Relaxed structures from a DFT study of these cases:
- a 2-atom Sb cluster on monolayer h-BN
- a single Sb adatom on monolayer h-BN
- a 3-atom Sb cluster on monolayer h-BN
- a 4-atom Sb cluster on monolayer h-BN
- a 5-atom Sb cluster on monolayer h-BN
- a 6-atom Sb cluster on monolayer h-BN

They can include metastable forms and reference structures, such as a clean host or a free molecule. Learned potentials proposed many of the starting structures, and made any amorphous part.

A slab (B25N25Sb6, net moment 2 μB), relaxed in r2SCAN+rVV10:
56
Lattice="12.4975 0 0 6.2488 10.8232 0 0 0 18.5" pbc="T T F"
N 4.999 2.886 1.935
B 5 4.33 1.927
N 3.75 5.051 1.933
N 6.249 5.051 1.919
B 3.75 6.493 1.948
N 4.999 7.216 1.949
B 0 0 2.038
B 2.5 0 2.032
B 4.999 0.001 2.011
B 7.498 0.001 1.999
B 9.998 0 2.022
N 1.25 0.722 2.038
N 3.749 0.722 2.01
N 6.249 0.722 1.992
N 8.748 0.721 2.016
N 11.248 0.722 2.041
B 1.25 2.165 2.024
B 3.749 2.165 1.977
B 6.249 2.165 1.966
B 8.748 2.165 2.01
B 11.247 2.165 2.042
N 2.5 2.886 1.986
N 7.499 2.886 1.971
N 9.997 2.886 2.031
N 12.498 2.886 2.04
B 2.501 4.33 1.975
B 7.498 4.329 1.963
B 9.998 4.329 2.025
B 12.498 4.329 2.03
N 8.748 5.051 1.994
N 11.248 5.051 2.037
N 13.747 5.051 2.002
B 6.249 6.493 1.952
B 8.748 6.493 2.007
B 11.247 6.494 2.033
B 13.748 6.493 1.996
N 7.499 7.215 1.991
N 9.998 7.216 2.033
N 12.498 7.215 2.021
N 14.997 7.215 1.965
B 5 8.658 1.993
B 7.498 8.658 2.019
B 9.998 8.659 2.035
B 12.497 8.658 2.012
B 14.998 8.657 1.985
N 6.248 9.38 2.021
N 8.748 9.38 2.037
N 11.248 9.38 2.027
N 13.747 9.38 1.991
N 16.247 9.38 2
Sb 5.077 2.779 5.643
Sb 14.439 8.687 5.559
Sb 2.725 4.061 5.722
Sb 7.174 4.522 5.672
Sb 6.324 7.061 5.756
Sb 16.156 6.599 5.978

A slab (B25N25Sb6, net moment 2 μB), relaxed in r2SCAN+rVV10:
56
Lattice="12.4975 0 0 6.2488 10.8232 0 0 0 18.5" pbc="T T F"
N 8.748 0.722 1.944
B 8.748 2.165 1.94
N 7.499 2.886 1.938
N 9.998 2.886 1.941
B -0.001 0 2.028
B 2.499 0 2.034
B 4.999 0.001 1.994
B 7.499 0.001 1.96
B 9.997 0.001 1.986
N 1.25 0.722 2.04
N 3.749 0.722 2.022
N 6.249 0.722 1.962
N 11.247 0.722 2.001
B 1.249 2.165 2.036
B 3.75 2.165 2.021
B 6.25 2.165 1.965
B 11.247 2.165 1.985
N 2.5 2.886 2.039
N 5 2.886 1.991
N 12.497 2.886 2.018
B 2.5 4.329 2.035
B 5 4.329 2.001
B 7.499 4.329 1.958
B 9.997 4.329 1.96
B 12.497 4.329 2.012
N 3.75 5.051 2.03
N 6.249 5.051 1.979
N 8.748 5.051 1.954
N 11.248 5.051 1.987
N 13.747 5.05 2.028
B 3.75 6.494 2.029
B 6.249 6.494 2.006
B 8.748 6.493 1.991
B 11.247 6.494 1.999
B 13.748 6.493 2.016
N 4.999 7.215 2.026
N 7.498 7.215 2.011
N 9.998 7.215 2.005
N 12.498 7.215 2.002
N 14.997 7.215 2.024
B 4.999 8.659 2.026
B 7.498 8.658 2.029
B 9.997 8.658 2.012
B 12.498 8.659 1.99
B 14.998 8.659 2.002
N 6.249 9.38 2.034
N 8.748 9.38 2.03
N 11.248 9.38 1.997
N 13.748 9.38 1.976
N 16.247 9.38 2.007
Sb 12.56 8.714 5.629
Sb 9.899 3.558 5.685
Sb 7.353 4.519 5.704
Sb 9.935 0.879 5.777
Sb 5.559 2.528 5.779
Sb 7.268 0.429 5.916

A slab (B25N25Sb6), relaxed in r2SCAN+rVV10:
56
Lattice="12.4975 0 0 6.2488 10.8232 0 0 0 18.5" pbc="T T F"
N 3.75 5.051 1.95
B 3.75 6.494 1.931
N 4.999 7.215 1.919
N 14.997 7.216 1.937
B 0 0 2.007
B 2.499 0 2.025
B 4.999 0 2.033
B 7.498 0 2.022
B 9.998 0.001 2.003
N 1.25 0.722 2.021
N 3.749 0.722 2.032
N 6.249 0.721 2.034
N 8.748 0.721 2.024
N 11.248 0.721 2.014
B 1.249 2.165 2.017
B 3.748 2.165 2.017
B 6.249 2.164 2.026
B 8.748 2.164 2.031
B 11.248 2.164 2.026
N 2.499 2.887 2.001
N 4.999 2.886 2.012
N 7.498 2.886 2.026
N 9.998 2.886 2.031
N 12.497 2.886 2.021
B 2.499 4.329 1.977
B 5 4.329 1.975
B 7.5 4.329 2.008
B 9.998 4.329 2.026
B 12.497 4.329 2.008
N 6.249 5.051 1.973
N 8.748 5.051 2.016
N 11.248 5.051 2.018
N 13.747 5.051 1.977
B 6.25 6.495 1.955
B 8.748 6.494 2.007
B 11.248 6.494 2.012
B 13.747 6.493 1.97
N 7.499 7.216 1.978
N 9.998 7.215 2.018
N 12.498 7.215 1.991
B 5.001 8.658 1.952
B 7.498 8.659 1.992
B 9.998 8.658 2.023
B 12.497 8.658 2.008
B 14.997 8.659 1.964
N 6.249 9.38 1.977
N 8.748 9.38 2.018
N 11.247 9.38 2.028
N 13.748 9.379 2.002
N 16.247 9.38 1.966
Sb 14.461 7.374 5.545
Sb 3.326 4.867 5.552
Sb 5.874 6.255 5.58
Sb 17.008 8.764 5.581
Sb 15.116 6.114 8.026
Sb 5.164 7.492 8.056

A slab (B25N25Sb6), relaxed in r2SCAN+rVV10:
56
Lattice="12.4975 0 0 6.2488 10.8232 0 0 0 18.5" pbc="T T F"
N 1.25 0.721 1.939
N 11.248 0.721 1.94
B 1.249 2.165 1.936
B 11.248 2.165 1.936
N 12.498 2.886 1.915
B 12.498 4.33 1.946
B 0 -0.001 1.955
B 2.5 -0.001 1.983
B 4.999 -0.001 2.027
B 7.498 -0.001 2.028
B 9.998 -0.001 1.984
N 3.749 0.722 2.006
N 6.249 0.722 2.036
N 8.749 0.721 2.007
B 3.749 2.164 2.002
B 6.249 2.164 2.034
B 8.748 2.164 2.003
N 2.499 2.886 1.969
N 4.999 2.886 2.029
N 7.499 2.886 2.029
N 9.998 2.886 1.97
B 2.499 4.33 1.982
B 4.999 4.329 2.03
B 7.499 4.33 2.03
B 9.998 4.33 1.982
N 3.749 5.051 2.015
N 6.249 5.051 2.04
N 8.749 5.051 2.015
N 11.248 5.051 1.961
N 13.747 5.051 1.961
B 3.749 6.494 2.022
B 6.249 6.494 2.034
B 8.748 6.494 2.022
B 11.248 6.494 1.997
B 13.747 6.494 1.997
N 4.999 7.216 2.029
N 7.498 7.216 2.029
N 9.998 7.215 2.017
N 12.498 7.215 2.008
N 14.997 7.215 2.018
B 4.999 8.659 2.009
B 7.498 8.659 2.009
B 9.998 8.658 2.019
B 12.498 8.658 2.026
B 14.997 8.658 2.02
N 6.249 9.381 1.99
N 8.748 9.38 2.002
N 11.248 9.38 2.029
N 13.747 9.38 2.029
N 16.247 9.38 2.004
Sb 1.469 0.579 5.57
Sb 11.113 0.567 5.569
Sb 11.102 3.469 5.552
Sb 13.958 3.48 5.554
Sb 12.539 0.595 8.049
Sb 12.527 3.49 8.029

A slab (B25N25Sb6, net moment 2 μB), relaxed in PBEsol:
56
Lattice="12.5185 0 0 6.2592 10.8413 0 0 0 18.5311" pbc="T T F"
N 5.007 2.891 1.95
B 5.007 4.337 1.943
N 3.756 5.059 1.944
N 6.259 5.059 1.935
B 0 0 2.033
B 2.503 0 2.029
B 5.008 0 2.012
B 7.512 0.002 2.004
B 10.015 0 2.021
N 1.252 0.723 2.034
N 3.756 0.722 2.012
N 6.26 0.723 1.998
N 8.764 0.724 2.016
N 11.266 0.723 2.036
B 1.251 2.168 2.023
B 3.756 2.168 1.986
B 6.26 2.169 1.977
B 8.763 2.17 2.011
B 11.267 2.168 2.037
N 2.504 2.89 1.993
N 7.511 2.891 1.981
N 10.015 2.891 2.029
N 12.519 2.892 2.035
B 2.505 4.337 1.985
B 7.51 4.338 1.977
B 10.014 4.336 2.023
B 12.519 4.337 2.027
N 8.763 5.06 2
N 11.266 5.059 2.033
N 13.771 5.06 2.005
B 3.756 6.504 1.958
B 6.259 6.504 1.965
B 8.762 6.505 2.009
B 11.267 6.504 2.03
B 13.771 6.505 1.999
N 5.007 7.227 1.957
N 7.511 7.227 1.996
N 10.015 7.227 2.031
N 12.518 7.228 2.021
N 15.022 7.227 1.973
B 5.008 8.672 1.995
B 7.511 8.673 2.019
B 10.014 8.672 2.031
B 12.518 8.673 2.015
B 15.023 8.672 1.997
N 6.259 9.396 2.019
N 8.763 9.396 2.034
N 11.266 9.396 2.027
N 13.77 9.397 2
N 16.275 9.395 2.005
Sb 14.492 8.688 5.657
Sb 5.096 2.782 5.756
Sb 2.753 4.074 5.844
Sb 7.188 4.527 5.781
Sb 6.34 7.064 5.892
Sb 16.193 6.613 6.109

A slab (B25N25Sb6, net moment 2 μB), relaxed in rev-vdW-DF2:
56
Lattice="12.5465 0 0 6.2732 10.8656 0 0 0 18.5725" pbc="T T F"
N 5.019 2.898 1.946
B 5.019 4.347 1.935
N 3.764 5.071 1.938
N 6.273 5.071 1.93
B 0 0 2.046
B 2.51 0 2.04
B 5.018 0.001 2.019
B 7.527 0.001 2.008
B 10.037 0 2.031
N 1.255 0.724 2.047
N 3.764 0.725 2.019
N 6.273 0.725 2.001
N 8.782 0.724 2.025
N 11.292 0.724 2.05
B 1.255 2.173 2.032
B 3.764 2.174 1.984
B 6.273 2.174 1.975
B 8.782 2.174 2.019
N 2.509 2.897 1.993
N 7.528 2.897 1.981
N 10.037 2.898 2.041
N 12.547 2.897 2.048
B 2.51 4.347 1.98
B 7.527 4.346 1.973
B 10.037 4.347 2.034
B 12.547 4.346 2.037
N 8.782 5.071 2.004
N 11.292 5.071 2.045
N 13.801 5.071 2.007
B 3.765 6.519 1.952
B 6.273 6.519 1.959
B 8.782 6.519 2.015
B 11.292 6.519 2.041
B 13.802 6.519 2
N 5.019 7.244 1.954
N 7.528 7.243 1.998
N 10.037 7.244 2.042
N 12.547 7.244 2.027
N 15.056 7.243 1.969
B 5.019 8.691 1.997
B 7.528 8.692 2.026
B 10.037 8.693 2.043
B 12.546 8.692 2.019
B 15.057 8.691 1.992
N 6.273 9.416 2.028
N 8.782 9.417 2.045
N 11.292 9.417 2.036
N 13.801 9.417 2
N 16.311 9.417 2.007
B 11.291 2.174 2.052
Sb 14.503 8.754 5.628
Sb 5.113 2.77 5.671
Sb 2.748 4.077 5.748
Sb 7.232 4.53 5.692
Sb 6.379 7.093 5.782
Sb 16.226 6.648 6.004

A slab (B25N25Sb6), relaxed in PBEsol:
56
Lattice="12.5185 0 0 6.2592 10.8413 0 0 0 18.5311" pbc="T T F"
N 12.519 2.891 1.939
B 0 -0.001 1.974
B 2.504 -0.001 1.993
B 5.008 -0.001 2.022
B 7.511 -0.001 2.022
B 10.014 -0.001 1.994
N 1.252 0.723 1.96
N 3.756 0.723 2.008
N 6.259 0.723 2.028
N 8.763 0.723 2.009
N 11.267 0.723 1.961
B 1.251 2.168 1.96
B 3.756 2.168 2.005
B 6.259 2.168 2.026
B 8.762 2.168 2.005
B 11.267 2.169 1.96
N 2.504 2.891 1.984
N 5.008 2.891 2.023
N 7.511 2.891 2.023
N 10.015 2.891 1.984
B 2.504 4.338 1.995
B 5.007 4.337 2.025
B 7.511 4.337 2.025
B 10.015 4.338 1.995
B 12.519 4.337 1.967
N 3.756 5.059 2.016
N 6.259 5.059 2.031
N 8.763 5.059 2.017
N 11.267 5.06 1.977
N 13.77 5.06 1.976
B 3.755 6.505 2.019
B 6.259 6.505 2.026
B 8.763 6.505 2.019
B 11.267 6.505 2.001
B 13.77 6.505 2.001
N 5.007 7.228 2.023
N 7.511 7.228 2.023
N 10.015 7.228 2.015
N 12.519 7.228 2.007
N 15.022 7.228 2.015
B 5.007 8.673 2.009
B 7.511 8.673 2.008
B 10.015 8.673 2.016
B 12.519 8.673 2.02
B 15.022 8.673 2.017
N 6.259 9.396 1.995
N 8.763 9.396 2.005
N 11.267 9.396 2.022
N 13.77 9.396 2.022
N 16.274 9.396 2.005
Sb 1.461 0.569 5.633
Sb 11.13 0.559 5.631
Sb 11.12 3.453 5.611
Sb 13.972 3.463 5.615
Sb 12.553 0.585 8.107
Sb 12.543 3.474 8.085

A slab (B25N25Sb6), relaxed in rev-vdW-DF2:
56
Lattice="12.5465 0 0 6.2732 10.8656 0 0 0 18.5725" pbc="T T F"
N 1.255 0.724 1.945
N 11.291 0.724 1.947
B 1.254 2.173 1.941
B 11.293 2.173 1.942
N 12.546 2.898 1.921
B 0 -0.001 1.96
B 2.51 -0.001 1.988
B 5.019 -0.001 2.036
B 7.528 -0.001 2.037
B 10.037 -0.001 1.99
N 3.764 0.724 2.013
N 6.273 0.724 2.045
N 8.783 0.724 2.015
B 3.764 2.173 2.008
B 6.273 2.173 2.042
B 8.782 2.173 2.009
N 2.509 2.897 1.977
N 5.018 2.897 2.036
N 7.528 2.897 2.036
N 10.037 2.897 1.977
B 2.509 4.347 1.991
B 5.018 4.347 2.038
B 7.528 4.347 2.038
B 10.037 4.347 1.991
B 12.547 4.347 1.954
N 3.763 5.07 2.024
N 6.273 5.071 2.047
N 8.783 5.07 2.024
N 11.292 5.071 1.972
N 13.801 5.071 1.972
B 3.764 6.519 2.031
B 6.273 6.52 2.041
B 8.783 6.519 2.031
B 11.292 6.519 2.008
B 13.801 6.519 2.008
N 5.018 7.244 2.036
N 7.528 7.244 2.035
N 10.037 7.244 2.027
N 12.546 7.244 2.019
N 15.056 7.243 2.027
B 5.019 8.693 2.015
B 7.528 8.693 2.014
B 10.037 8.692 2.028
B 12.546 8.692 2.036
B 15.056 8.692 2.029
N 6.273 9.417 1.995
N 8.783 9.417 2.009
N 11.292 9.417 2.038
N 13.801 9.417 2.038
N 16.31 9.417 2.01
Sb 1.476 0.544 5.606
Sb 11.143 0.534 5.605
Sb 11.132 3.462 5.589
Sb 14.014 3.472 5.591
Sb 12.582 0.558 8.105
Sb 12.571 3.479 8.087
